Relaxed structures from a DFT study of the aqueous cleavage of the Si-Si bond of SiH2F-SiH3 (a cluster model of silicon) by HF; 3 further explicit waters

They can include metastable forms and fragments. Learned potentials proposed many of the starting structures.

The reactants' complex (2 F, 12 H, 3 O and 2 Si atoms, singlet), relaxed in B3LYP-D4 in a continuum of water:
19
pbc="F F F"
F 0.748 0.629 3.593
Si 0.153 0.163 2.112
Si 1.05 -1.973 1.734
F 0.076 2.191 -2.759
O 0.948 -0.411 -2.225
O -0.835 -0.416 -0.196
O -1.616 2.024 -1.031
H -1.308 0.219 2.325
H 0.652 1.228 1.217
H -0.038 -2.966 1.542
H 1.905 -1.963 0.518
H 1.885 -2.412 2.886
H -0.658 2.153 -2.054
H 0.797 0.514 -2.506
H 1.858 -0.428 -1.89
H -0.176 -0.531 -0.933
H -1.455 -1.158 -0.267
H -2.516 2.028 -1.396
H -1.471 1.109 -0.669

The products' complex (2 F, 12 H, 3 O and 2 Si atoms, singlet), relaxed in B3LYP-D4 in a continuum of water:
19
pbc="F F F"
F 1.266 0.024 -1.074
Si 2.322 0.381 0.133
Si -1.75 -0.498 -2.202
F 3.637 0.526 -0.923
O 0.835 0.23 1.397
O -1.1 2.035 1.097
O -0.203 -2.212 1.566
H 2.359 1.793 0.551
H 2.88 -0.776 0.852
H -1.535 -1.432 -1.071
H -0.739 -0.737 -3.258
H -1.665 0.903 -1.725
H -3.105 -0.731 -2.765
H 0.409 -0.673 1.48
H 0.1 0.903 1.292
H -0.779 2.933 1.278
H -1.382 2.058 0.168
H -0.828 -2.351 0.836
H -0.722 -2.374 2.37

An intermediate (2 F, 12 H, 3 O and 2 Si atoms, singlet), relaxed in B3LYP-D4 in a continuum of water:
19
pbc="F F F"
F 0.491 -0.505 -0.992
Si -0.137 0.757 -2.318
Si -1.06 1.902 -0.48
F -0.687 1.871 -3.528
O 0.509 -1.485 2.516
O -0.982 -2.036 0.581
O 2.048 -0.103 1.106
H -0.858 -0.396 -2.911
H 1.295 0.941 -2.66
H -2.012 1.028 0.264
H -1.797 3.145 -0.845
H 0.005 2.29 0.489
H -1.869 -1.651 0.67
H 1.214 -0.886 2.004
H 0.961 -2.284 2.841
H -0.176 -1.772 1.764
H -0.52 -1.484 -0.101
H 2.031 0.838 1.346
H 1.544 -0.17 0.254
